Relaxed surfaces of TmMoNb3S8 (P63/mmc)

Miller indices refer to the conventional cell with roughly a = 6.7 Å, c = 13.4 Å. A slab's termination, or an adsorbate's site, needn't be the most stable one. Unless it was free, the lattice is the bulk crystal's, which may come from another functional.

A (0001) slab (4 Mo, 12 Nb, 32 S and 4 Tm atoms), relaxed in r2SCAN:
52
Lattice="6.658 0 0 0 11.532 0 0 0 28.4923" pbc="T T F"
Tm 0 0.019 8.127
S 3.329 1.931 9.307
S 0 2.087 9.375
S 1.645 4.825 9.4
S 5.013 4.825 9.4
S 0 7.673 9.361
S 3.329 7.671 9.408
S 1.768 10.47 9.38
S 4.89 10.47 9.38
Nb 1.689 0.966 10.905
Nb 4.969 0.966 10.905
Nb 3.329 3.841 10.923
Mo 0 3.891 10.949
Nb 0 9.57 10.941
Nb 1.663 6.728 10.953
Nb 4.995 6.728 10.953
Mo 3.329 9.559 10.957
S 3.329 1.91 12.482
S 0 1.961 12.454
S 1.627 4.772 12.51
S 5.031 4.772 12.51
S 0 7.699 12.531
S 3.329 7.73 12.529
S 1.702 10.554 12.48
S 4.956 10.554 12.48
Tm 0 0.021 14.249
Tm 3.329 5.745 14.243
S 1.702 0.994 15.982
S 4.956 0.994 15.982
S 3.329 3.805 16.038
S 0 3.856 16.01
S 1.627 6.744 16.012
S 5.031 6.744 16.012
S 0 9.568 15.963
S 3.329 9.599 15.962
Mo 3.329 1.875 17.543
Mo 0 7.739 17.535
Nb 1.666 10.57 17.539
Nb 4.992 10.57 17.539
Nb 0 1.925 17.569
Nb 1.64 4.8 17.587
Nb 5.018 4.8 17.587
Nb 3.329 7.728 17.551
S 1.684 0.941 19.092
S 4.974 0.941 19.092
S 3.329 3.679 19.118
S 1.561 6.828 19.112
S 5.097 6.828 19.112
S 0 9.627 19.085
S 3.329 9.625 19.131
S 0 3.835 19.185
Tm 3.329 5.747 20.365

A (0001) slab (2 Mo, 6 Nb, 16 S and 2 Tm atoms), relaxed in r2SCAN with the first 13 atoms held:
26
Lattice="6.658 0 0 -3.329 5.766 0 0 0 26.7751" pbc="T T F"
S 1.708 0.986 10.782
S 4.95 0.986 10.782
S 0 3.844 10.812
S 3.329 3.794 10.782
Tm 0 0 12.529
S 3.329 1.922 14.246
S 0 1.972 14.275
S -1.621 4.78 14.275
S 1.621 4.78 14.275
Nb 1.677 0.968 15.827
Nb 4.981 0.968 15.827
Mo 0 3.844 15.827
Nb 3.329 3.829 15.827
S 1.687 0.974 7.719
S 4.971 0.974 7.719
S 0 3.844 7.671
S 3.329 3.818 7.719
Nb 0 1.956 9.23
Nb -1.635 4.788 9.23
Nb 1.635 4.788 9.23
Mo 3.329 1.922 9.253
S 3.329 1.922 17.421
S 0 1.989 17.403
S -1.606 4.771 17.403
S 1.606 4.771 17.403
Tm 0 0 18.904

A (0001) slab with O added as an adsorbate (4 Mo, 12 Nb, 1 O, 32 S and 4 Tm atoms), relaxed in RPBE with the first 35 atoms held:
53
Lattice="6.7097 0 0 0 11.6216 0 0 0 28.7971" pbc="T T F"
Tm 0 0.021 6.928
S 3.355 1.95 8.113
S 0 2.11 8.191
S 1.655 4.862 8.216
S 5.055 4.862 8.216
S 0 7.729 8.168
S 3.355 7.732 8.222
S 1.787 10.548 8.193
S 4.923 10.548 8.193
Nb 1.704 0.973 9.72
Nb 5.006 0.973 9.72
Nb 3.355 3.87 9.744
Mo 0 3.923 9.781
Nb 1.674 6.782 9.774
Nb 5.036 6.782 9.774
Nb 0 9.643 9.755
Mo 3.355 9.631 9.785
S 3.355 1.924 11.302
S 0 1.961 11.286
S 1.65 4.816 11.345
S 5.06 4.816 11.345
S 1.704 10.643 11.311
S 5.006 10.643 11.311
S 0 7.76 11.353
S 3.355 7.78 11.363
Tm 3.355 5.791 13.139
Tm 0 0.02 13.159
S 0 9.652 14.934
S 3.355 9.672 14.944
S 1.705 0.995 14.952
S 5.005 0.995 14.952
S 3.355 3.85 15.011
S 0 3.887 14.995
S 1.651 6.79 14.986
S 5.058 6.79 14.986
Mo 3.355 1.912 16.509
Nb 0 1.959 16.54
Mo 0.001 7.778 16.51
Nb 3.355 7.781 16.533
Nb 1.699 10.639 16.516
Nb 5.011 10.639 16.516
Nb 1.654 4.836 16.559
Nb 5.056 4.835 16.559
S 1.703 0.963 18.056
S 5.007 0.963 18.056
S 3.354 3.802 18.091
S 0 3.866 18.136
S 1.633 6.829 18.086
S 5.078 6.83 18.084
S 0 9.679 18.05
S 3.355 9.698 18.099
Tm 3.365 5.804 20.024
O 3.413 5.784 21.84

A (0001) slab with O added as an adsorbate (4 Mo, 12 Nb, 1 O, 32 S and 4 Tm atoms), relaxed in RPBE with the first 35 atoms held:
53
Lattice="6.7097 0 0 0 11.6216 0 0 0 28.7971" pbc="T T F"
Tm 0 0.021 6.928
S 3.355 1.95 8.113
S 0 2.11 8.191
S 1.655 4.862 8.216
S 5.055 4.862 8.216
S 0 7.729 8.168
S 3.355 7.732 8.222
S 1.787 10.548 8.193
S 4.923 10.548 8.193
Nb 1.704 0.973 9.72
Nb 5.006 0.973 9.72
Nb 3.355 3.87 9.744
Mo 0 3.923 9.781
Nb 1.674 6.782 9.774
Nb 5.036 6.782 9.774
Nb 0 9.643 9.755
Mo 3.355 9.631 9.785
S 3.355 1.924 11.302
S 0 1.961 11.286
S 1.65 4.816 11.345
S 5.06 4.816 11.345
S 1.704 10.643 11.311
S 5.006 10.643 11.311
S 0 7.76 11.353
S 3.355 7.78 11.363
Tm 3.355 5.791 13.139
Tm 0 0.02 13.159
S 0 9.652 14.934
S 3.355 9.672 14.944
S 1.705 0.995 14.952
S 5.005 0.995 14.952
S 3.355 3.85 15.011
S 0 3.887 14.995
S 1.651 6.79 14.986
S 5.058 6.79 14.986
Nb 0 1.942 16.545
Mo 3.355 1.93 16.524
Mo 0 7.801 16.515
Nb 3.355 7.754 16.545
Nb 1.646 10.673 16.526
Nb 5.064 10.673 16.527
Nb 1.668 4.81 16.566
Nb 5.042 4.811 16.566
S 3.355 9.764 18.005
S 1.701 0.995 18.087
S 5.009 0.995 18.087
S 3.355 3.82 18.12
S 1.565 6.768 18.101
S 5.145 6.767 18.101
S 0 9.68 18.102
S 0 3.843 18.153
Tm 3.354 7.569 19.694
O 3.357 9.598 19.693

A (0001) slab with O added as an adsorbate (4 Mo, 12 Nb, 1 O, 32 S and 4 Tm atoms), relaxed in RPBE with the first 35 atoms held:
53
Lattice="6.7097 0 0 0 11.6216 0 0 0 28.7971" pbc="T T F"
Tm 0 0.021 6.928
S 3.355 1.95 8.113
S 0 2.11 8.191
S 1.655 4.862 8.216
S 5.055 4.862 8.216
S 0 7.729 8.168
S 3.355 7.732 8.222
S 1.787 10.548 8.193
S 4.923 10.548 8.193
Nb 1.704 0.973 9.72
Nb 5.006 0.973 9.72
Nb 3.355 3.87 9.744
Mo 0 3.923 9.781
Nb 1.674 6.782 9.774
Nb 5.036 6.782 9.774
Nb 0 9.643 9.755
Mo 3.355 9.631 9.785
S 3.355 1.924 11.302
S 0 1.961 11.286
S 1.65 4.816 11.345
S 5.06 4.816 11.345
S 1.704 10.643 11.311
S 5.006 10.643 11.311
S 0 7.76 11.353
S 3.355 7.78 11.363
Tm 3.355 5.791 13.139
Tm 0 0.02 13.159
S 0 9.652 14.934
S 3.355 9.672 14.944
S 1.705 0.995 14.952
S 5.005 0.995 14.952
S 3.355 3.85 15.011
S 0 3.887 14.995
S 1.651 6.79 14.986
S 5.058 6.79 14.986
Mo 3.355 1.926 16.507
Nb 0 1.956 16.54
Mo 0.005 7.778 16.511
Nb 3.35 7.773 16.521
Nb 1.68 10.649 16.511
Nb 5.034 10.651 16.508
Nb 1.659 4.828 16.567
Nb 5.046 4.818 16.566
S 1.705 0.973 18.056
S 5.006 0.973 18.056
S 3.352 3.815 18.089
S 6.709 3.859 18.134
S 1.646 6.812 18.087
S 5.065 6.807 18.078
S 0.003 9.678 18.055
S 3.364 9.718 18.106
Tm 3.655 7.926 20.187
O 5.029 8.356 21.309

A (0001) slab (4 Mo, 12 Nb, 32 S and 4 Tm atoms), relaxed in RPBE with the first 35 atoms held:
52
Lattice="6.7097 0 0 0 11.6216 0 0 0 28.7971" pbc="T T F"
Tm 0 0.021 6.928
S 3.355 1.95 8.113
S 0 2.11 8.191
S 1.655 4.862 8.216
S 5.055 4.862 8.216
S 0 7.729 8.168
S 3.355 7.732 8.222
S 1.787 10.548 8.193
S 4.923 10.548 8.193
Nb 1.704 0.973 9.72
Nb 5.006 0.973 9.72
Nb 3.355 3.87 9.744
Mo 0 3.923 9.781
Nb 1.674 6.782 9.774
Nb 5.036 6.782 9.774
Nb 0 9.643 9.755
Mo 3.355 9.631 9.785
S 3.355 1.924 11.302
S 0 1.961 11.286
S 1.65 4.816 11.345
S 5.06 4.816 11.345
S 1.704 10.643 11.311
S 5.006 10.643 11.311
S 0 7.76 11.353
S 3.355 7.78 11.363
Tm 3.355 5.791 13.139
Tm 0 0.02 13.159
S 0 9.652 14.934
S 3.355 9.672 14.944
S 1.705 0.995 14.952
S 5.005 0.995 14.952
S 3.355 3.85 15.011
S 0 3.887 14.995
S 1.651 6.79 14.986
S 5.058 6.79 14.986
Mo 3.355 1.887 16.517
Mo 0 7.801 16.512
Nb 3.355 7.789 16.542
Nb 1.681 10.649 16.523
Nb 5.029 10.649 16.523
Nb 0 1.941 16.553
Nb 1.651 4.838 16.578
Nb 5.059 4.838 16.578
S 1.7 0.948 18.082
S 5.01 0.948 18.082
S 3.355 3.698 18.106
S 1.567 6.886 18.104
S 5.142 6.886 18.104
S 0 9.7 18.076
S 3.355 9.703 18.128
S 0 3.862 18.185
Tm 3.355 5.789 19.365

A (0001) slab with CO added as an adsorbate (1 C, 4 Mo, 12 Nb, 1 O, 32 S and 4 Tm atoms), relaxed in RPBE with the first 35 atoms held:
54
Lattice="6.7097 0 0 0 11.6216 0 0 0 28.7971" pbc="T T F"
Tm 0 0.021 6.928
S 3.355 1.95 8.113
S 0 2.11 8.191
S 1.655 4.862 8.216
S 5.055 4.862 8.216
S 0 7.729 8.168
S 3.355 7.732 8.222
S 1.787 10.548 8.193
S 4.923 10.548 8.193
Nb 1.704 0.973 9.72
Nb 5.006 0.973 9.72
Nb 3.355 3.87 9.744
Mo 0 3.923 9.781
Nb 1.674 6.782 9.774
Nb 5.036 6.782 9.774
Nb 0 9.643 9.755
Mo 3.355 9.631 9.785
S 3.355 1.924 11.302
S 0 1.961 11.286
S 1.65 4.816 11.345
S 5.06 4.816 11.345
S 1.704 10.643 11.311
S 5.006 10.643 11.311
S 0 7.76 11.353
S 3.355 7.78 11.363
Tm 3.355 5.791 13.139
Tm 0 0.02 13.159
S 0 9.652 14.934
S 3.355 9.672 14.944
S 1.705 0.995 14.952
S 5.005 0.995 14.952
S 3.355 3.85 15.011
S 0 3.887 14.995
S 1.651 6.79 14.986
S 5.058 6.79 14.986
Nb 0 1.942 16.546
Mo 3.355 1.893 16.514
Mo 0 7.794 16.51
Nb 3.355 7.781 16.538
Nb 1.685 10.645 16.519
Nb 5.025 10.645 16.519
Nb 1.655 4.839 16.57
Nb 5.055 4.839 16.57
S 1.7 0.95 18.072
S 5.009 0.95 18.072
S 3.355 3.723 18.106
S 1.58 6.872 18.099
S 5.129 6.872 18.099
S 0 9.694 18.069
S 3.355 9.7 18.116
S 0 3.861 18.164
Tm 3.355 5.798 19.474
C 3.354 5.731 21.977
O 3.354 5.692 23.13
